Relaxed structures from a DFT study of these cases:
- interstitial F in ScAl (Pm-3m)
- a neutral Al vacancy in ScAl (Pm-3m)
- F trapped at a vacancy of Al in ScAl (Pm-3m)
- a neutral Sc vacancy in ScAl (Pm-3m)
- F trapped at a vacancy of Sc in ScAl (Pm-3m)
- F migration by the interstitial mechanism in ScAl (Pm-3m)

They can include metastable forms, forms that only their symmetry keeps from distorting, and reference structures, such as a clean host or a free molecule. Many lattices were held, and may come from another functional. Learned potentials proposed many of the starting structures, and made any amorphous part.

A supercell (54 Al, 1 F and 54 Sc atoms), relaxed in r2SCAN:
109
Lattice="10.1124 0 10.1124 0 10.1124 10.1124 0 -10.1124 10.1124" pbc="T T T"
Sc 0.003 0.007 3.373
Sc 3.366 0.004 3.374
F 1.687 1.686 3.372
Sc 0.003 3.365 3.37
Al 1.684 -1.661 5.079
Al 1.688 1.687 5.446
Sc 3.421 -0.051 6.783
Al 1.685 -5.028 8.425
Al 1.685 -1.714 8.43
Al 5.097 -1.727 8.437
Al 1.687 1.685 8.387
Al 5.083 1.685 8.429
Al 1.685 5.085 8.43
Sc 3.38 -3.367 10.121
Sc 3.376 -0.005 10.098
Sc 6.736 -0.009 10.12
Sc 3.376 3.376 10.098
Sc 6.736 3.38 10.121
Sc 3.38 6.737 10.121
Sc 6.742 -3.372 10.16
Al 1.687 -8.429 11.404
Al 1.685 -5.081 11.774
Al 5.054 -5.058 11.825
Al 1.685 -1.675 11.791
Al 5.046 -1.676 11.822
Al 8.428 -1.683 11.823
Al 1.687 1.685 11.771
Al 5.045 1.685 11.791
Al 8.45 1.685 11.774
Al 1.685 5.045 11.791
Al 5.046 5.046 11.822
Al 1.685 8.452 11.775
Sc 3.365 -6.745 13.482
Sc 0.02 -3.375 13.483
Sc 3.351 -3.375 13.484
Sc 6.742 -3.371 13.483
Sc 0.012 0.012 13.482
Sc 3.36 0.011 13.483
Sc 6.745 0.019 13.484
Sc 0.012 3.359 13.482
Sc 3.359 3.359 13.484
Sc 6.745 3.351 13.483
Sc 0.019 6.745 13.483
Sc 3.35 6.745 13.484
Sc 6.743 6.741 13.483
Al 5.055 -5.058 15.142
Al 8.438 -5.068 15.145
Al 5.047 -1.676 15.145
Al 8.429 -1.683 15.142
Al 5.046 5.046 15.144
Al 8.43 5.053 15.142
Al 5.055 8.429 15.14
Al 5.029 -8.426 15.193
Al 1.685 -5.082 15.192
Al 1.684 -1.674 15.175
Al 1.685 1.685 15.195
Al 5.045 1.685 15.175
Al 8.451 1.686 15.192
Al 1.684 5.045 15.175
Sc 6.747 -6.733 16.846
Sc 3.379 -3.366 16.845
Sc 6.743 -3.371 16.807
Sc 10.103 -3.375 16.846
Sc 6.737 -0.009 16.845
Sc 6.737 3.379 16.845
Sc 3.379 6.737 16.844
Sc 6.742 6.742 16.806
Sc 3.421 -6.69 16.896
Sc 10.108 -6.738 16.869
Sc 3.375 -0.005 16.867
Sc 10.064 -0.048 16.895
Sc 3.374 3.375 16.868
Sc 10.063 3.419 16.895
Al 8.399 -8.427 18.538
Al 5.097 -5.015 18.55
Al 8.387 -5.016 18.53
Al 1.685 -1.713 18.537
Al 5.097 -1.727 18.528
Al 8.387 -1.725 18.55
Al 5.083 1.685 18.536
Al 8.399 1.685 18.542
Al 5.096 5.098 18.528
Al 8.387 5.096 18.549
Al 8.386 8.387 18.529
Al 1.687 1.684 18.579
Sc 10.064 -6.693 20.184
Sc 10.103 -3.366 20.234
Sc 3.421 -0.051 20.183
Sc 6.745 -0.008 20.234
Sc 10.108 -0.004 20.21
Sc 3.421 3.421 20.183
Sc 6.745 3.38 20.233
Sc 10.108 3.375 20.21
Sc 10.103 6.737 20.233
Sc 10.063 10.063 20.183
Sc 6.742 -3.37 20.273
Al 8.429 -5.059 21.936
Al 5.054 -1.683 21.939
Al 8.437 -1.674 21.934
Al 5.029 1.686 21.886
Al 8.437 1.686 21.903
Al 8.437 5.045 21.934
Sc 6.737 0.021 23.596
Sc 6.737 3.351 23.596
Al 8.438 -1.674 25.256
Al 8.439 1.686 25.287
Sc 10.103 -3.366 26.957
Sc 6.746 -0.008 26.957
Sc 10.108 -0.004 26.981

A supercell (53 Al, 1 F and 54 Sc atoms), relaxed in r2SCAN:
108
Lattice="10.1124 0 10.1124 0 10.1124 10.1124 0 -10.1124 10.1124" pbc="T T T"
Sc -0.001 0 -0.002
Sc 0 -3.369 3.371
Sc 0.076 0.052 3.421
Sc 3.325 0.061 3.429
Sc 0.076 3.321 3.421
Al 1.686 -1.679 5.056
Sc -0.001 -3.369 6.741
Sc 3.371 -3.37 6.74
Sc 6.741 -0.004 6.747
Sc 0.075 0.052 6.69
Sc 3.325 0.061 6.684
Sc 0.075 3.321 6.69
Sc 3.323 3.314 6.684
Al 1.684 -5.062 8.419
Al 1.687 -1.666 8.408
Al 5.03 -1.668 8.409
Al 1.682 1.687 8.423
Al 5.048 1.688 8.416
Al 1.684 5.041 8.408
Sc -0.001 -6.74 10.112
Sc 3.371 -6.74 10.112
Sc 0.009 -3.368 10.112
Sc 3.354 -3.37 10.111
Sc -0.001 0 10.114
Sc 3.372 0.002 10.111
Sc 6.744 -0.001 10.113
Sc -0.001 3.373 10.114
Sc 3.371 3.372 10.111
Sc 0.009 6.744 10.112
Sc 3.354 6.743 10.111
Al 1.684 -8.426 11.801
Al 1.686 -5.071 11.815
Al 5.029 -5.071 11.814
Al 1.688 -1.676 11.805
Al 5.037 -1.694 11.788
Al 8.465 -1.669 11.813
Al 1.685 1.687 11.802
Al 5.056 1.688 11.792
Al 8.446 1.686 11.819
Al 1.685 5.051 11.805
Al 5.038 5.067 11.787
Al 1.688 8.447 11.816
Sc 6.734 -0.033 13.446
Sc 6.736 3.408 13.446
Sc 3.324 -6.798 13.541
Sc 6.741 -6.734 13.477
Sc 0 -3.368 13.483
Sc 3.372 -3.37 13.485
Sc 6.744 -3.368 13.481
Sc 3.375 0.011 13.492
Sc 3.374 3.364 13.491
Sc 3.372 6.742 13.485
Al 5.067 -8.424 15.169
Al 1.684 -5.059 15.168
Al 5.047 -5.067 15.169
Al 8.426 -5.054 15.167
Al 1.685 -1.677 15.169
Al 5.058 -1.686 15.169
Al 8.443 -1.66 15.168
Al 1.674 1.687 15.168
Al 5.106 1.689 15.169
Al 8.125 1.687 15.167
F 10.107 1.687 15.167
Al 8.445 5.035 15.167
Al 1.683 5.052 15.168
Al 5.058 5.059 15.168
Al 5.046 8.439 15.169
Sc 3.374 0.011 16.845
Sc 3.373 3.364 16.845
Sc 6.742 -6.734 16.86
Sc 10.108 -6.742 16.851
Sc -0.001 -3.368 16.853
Sc 3.371 -3.37 16.852
Sc 6.745 -3.368 16.855
Sc 6.735 -0.033 16.89
Sc 6.737 3.408 16.89
Sc 6.745 6.742 16.855
Al 8.424 -8.426 18.54
Al 5.03 -5.071 18.522
Al 8.436 -5.054 18.539
Al 1.686 -1.677 18.531
Al 5.038 -1.694 18.548
Al 8.465 -1.669 18.524
Al 1.684 1.687 18.534
Al 5.057 1.688 18.543
Al 8.446 1.686 18.517
Al 8.467 5.044 18.524
Al 5.039 5.067 18.549
Al 8.435 8.429 18.538
Sc 6.746 -6.737 20.225
Sc 6.745 -3.369 20.224
Sc 3.372 0.002 20.224
Sc 6.744 -0.002 20.223
Sc 6.746 3.376 20.224
Sc 6.745 6.743 20.224
Al 8.466 -5.068 21.925
Al 5.029 -1.668 21.927
Al 8.434 -1.683 21.911
Al 5.047 1.688 21.919
Al 8.424 1.686 21.909
Al 8.436 5.059 21.911
Sc 6.744 -3.371 23.593
Sc 6.74 -0.004 23.589
Sc 10.109 0.003 23.597
Sc 10.109 3.37 23.597
Al 8.424 -1.684 25.28
Al 8.418 1.686 25.28
Sc 10.108 0.003 26.964

A supercell (54 Al, 1 F and 53 Sc atoms), relaxed in r2SCAN:
108
Lattice="10.1124 0 10.1124 0 10.1124 10.1124 0 -10.1124 10.1124" pbc="T T T"
Sc 0.04 0 3.391
Al 1.67 -1.707 5.048
Al 1.67 1.708 5.048
Sc 3.351 0 6.723
Sc 0.022 0 6.773
Sc 6.835 0 6.837
Al 1.684 -5.012 8.367
Al 1.702 -1.715 8.415
Al 5.007 -1.665 8.423
Al 1.702 1.715 8.415
Al 5.007 1.666 8.423
Al 1.684 5.013 8.367
Sc 3.379 -3.401 10.102
Sc 0.003 -3.349 10.115
Sc 6.795 -3.301 10.098
Sc 0.022 0 10.136
Sc 3.32 0 10.122
Sc 6.64 0 10.134
Sc 0.003 3.35 10.115
Sc 6.795 3.301 10.098
Sc 3.38 3.401 10.102
Al 8.621 -1.559 11.607
Al 8.621 1.56 11.607
Al 1.576 -8.138 11.687
Al 1.576 8.138 11.688
Al 1.699 -5.071 11.813
Al 5.086 -5.057 11.772
Al 1.716 -1.741 11.831
Al 5.004 -1.704 11.803
Al 1.716 1.742 11.831
Al 5.004 1.705 11.803
Al 1.699 5.072 11.813
Al 5.086 5.058 11.772
Sc 0.007 0 13.433
Sc 6.816 0 13.385
Sc 3.386 -6.745 13.505
Sc 6.715 -6.735 13.506
Sc 3.407 -3.421 13.521
Sc 10.044 -3.364 13.476
Sc 6.774 -3.317 13.456
Sc 3.364 0 13.475
Sc 6.774 3.317 13.456
Sc 3.407 3.421 13.521
Sc 10.044 3.365 13.476
Sc 3.386 6.746 13.504
Sc 6.715 6.736 13.506
Al 1.691 -1.701 15.117
Al 1.691 1.702 15.117
Al 5.097 -8.465 15.206
Al 1.659 -5.054 15.205
Al 5.116 -5.057 15.23
Al 8.39 -5.073 15.216
Al 5.042 -1.618 15.154
Al 8.437 -1.631 15.176
Al 5.042 1.619 15.154
Al 8.437 1.632 15.177
Al 1.659 5.055 15.205
Al 5.116 5.058 15.23
Al 8.39 5.073 15.216
Al 5.097 8.465 15.206
Sc 3.394 -6.739 16.826
Sc 10.09 -3.36 16.842
Sc 6.722 -3.313 16.832
Sc 0.017 0 16.757
Sc 6.721 3.314 16.833
Sc 10.09 3.36 16.842
Sc 3.393 6.74 16.826
Sc 6.809 -6.837 16.922
Sc 3.342 -3.314 16.887
Sc 3.274 0 16.93
Sc 6.738 0 16.852
Sc 3.342 3.315 16.887
Sc 6.809 6.838 16.922
Al 5.101 -5.072 18.501
Al 8.378 -4.999 18.487
Al 8.427 -1.671 18.544
Al 8.427 1.671 18.544
Al 8.378 4.999 18.487
Al 5.101 5.073 18.502
Al 5.068 -1.635 18.551
Al 5.068 1.635 18.551
Al 1.494 -1.553 18.738
Al 1.494 1.553 18.738
Al 8.649 -8.638 18.766
Al 8.649 8.638 18.766
Sc 10.064 -6.574 20.174
Sc 3.36 -3.366 20.153
Sc 6.732 -3.365 20.205
Sc 3.36 3.367 20.153
Sc 6.732 3.365 20.205
Sc 10.064 6.574 20.174
Sc 3.4 0.001 20.266
Sc 6.769 0 20.253
Al 8.375 -5.015 21.913
Al 5.045 -1.717 21.897
Al 8.416 -1.716 21.927
Al 5.045 1.718 21.897
Al 8.416 1.717 21.927
Al 8.375 5.016 21.912
F 1.734 0 21.954
Sc 10.102 -3.401 23.608
Sc 3.385 0 23.607
Sc 6.722 0 23.571
Sc 10.102 3.401 23.608
Al 8.418 -1.665 25.232
Al 8.418 1.665 25.232
Sc 10.097 -3.295 27.02
Sc 10.097 3.295 27.02

A supercell (54 Al, 1 F and 53 Sc atoms), relaxed in r2SCAN:
108
Lattice="10.1124 0 10.1124 0 10.1124 10.1124 0 -10.1124 10.1124" pbc="T T T"
Al 1.632 -1.636 5.016
Al 1.667 1.633 5.035
Sc 0.023 -3.371 6.737
Sc 3.366 -0.027 6.74
Sc 3.384 3.344 6.726
Sc 0.053 3.397 6.726
Sc 3.35 -3.349 6.767
Sc 0.02 -0.02 6.766
Al 5.067 1.629 8.433
Al 1.689 1.68 8.429
Al 1.705 5.023 8.434
Al 1.631 -5.086 8.49
Al 1.66 -1.668 8.473
Al 5.083 -1.631 8.497
Sc 3.366 -3.37 10.111
Sc 3.355 0.009 10.123
Sc 3.391 3.358 10.097
Sc 6.759 3.352 10.118
Sc 3.298 6.809 10.109
Sc 6.862 0.105 10.195
Al 9.87 0.256 10.346
Al 1.66 -8.484 11.735
Al 5.083 -1.666 11.743
Al 8.5 -1.659 11.722
Al 1.543 8.558 11.663
Al 1.668 -5.087 11.752
Al 5.064 -5.062 11.762
Al 1.669 -1.676 11.79
Al 1.704 1.704 11.821
Al 5.068 1.676 11.796
Al 1.715 5.01 11.795
Al 5.033 5.079 11.774
Sc 3.38 -3.378 13.443
Sc 6.772 0.016 13.439
Sc 10.029 0.084 13.357
Sc 6.778 3.33 13.409
Sc 10.09 3.341 13.444
Sc 0.019 6.757 13.434
Sc 3.32 6.794 13.446
Sc 3.348 -6.749 13.481
Sc 6.692 -6.698 13.539
Sc 0.018 -3.394 13.478
Sc 6.749 -3.341 13.475
Sc 3.39 -0.022 13.474
F 8.414 1.695 13.482
Sc 0.01 3.375 13.497
Sc 3.412 3.382 13.498
Sc 6.726 6.705 13.495
Al 1.689 -1.692 15.126
Al 8.479 -1.666 15.149
Al 1.721 1.675 15.131
Al 5.055 -8.472 15.172
Al 8.458 -5.054 15.171
Al 1.696 -5.029 15.172
Al 5.004 -4.998 15.212
Al 5.029 -1.693 15.172
Al 5.047 1.657 15.181
Al 1.696 5.059 15.159
Al 5.02 5.095 15.173
Al 8.442 5.066 15.182
Al 5.054 8.42 15.162
Al 8.418 1.688 15.465
Sc 6.765 -3.379 16.844
Sc 6.716 -0.057 16.845
Sc 6.683 3.422 16.82
Sc 6.738 -6.743 16.883
Sc 0.015 -3.308 16.919
Sc 3.297 -3.296 16.922
Sc 3.304 -0.019 16.919
Sc 0.029 3.332 16.865
Sc 3.327 3.344 16.896
Sc 6.767 6.788 16.899
Sc 6.782 10.08 16.873
Al 8.495 -8.489 18.542
Al 8.479 -5.071 18.542
Al 5.024 -5.027 18.545
Al 8.439 -1.691 18.546
Al 5.09 1.675 18.506
Al 8.403 1.711 18.469
Al 8.43 5.014 18.501
Al 5.082 -1.701 18.556
Al 5.047 5.066 18.555
Al 1.554 1.567 18.664
Al 8.557 8.556 18.674
Al 1.475 -1.484 18.752
Sc 6.753 -3.392 20.208
Sc 10.103 -3.365 20.236
Sc 3.432 0.013 20.232
Sc 6.768 0.016 20.23
Sc 10.074 0.04 20.25
Sc 3.356 3.323 20.203
Sc 10.096 3.345 20.231
Sc 6.739 3.369 20.21
Sc 10.1 6.657 20.23
Sc 6.792 6.756 20.203
Sc 10.008 -6.855 20.31
Al 8.429 -5.069 21.913
Al 5.096 -1.712 21.897
Al 8.412 -1.707 21.928
Al 5.093 1.707 21.937
Al 8.398 5.013 21.942
Al 8.379 1.734 21.962
Sc 3.351 -0.024 23.546
Sc 6.737 -0.015 23.604
Sc 10.098 0.012 23.58
Al 8.435 -1.721 25.244
Al 8.398 1.708 25.263
Sc 10.11 0.001 26.898
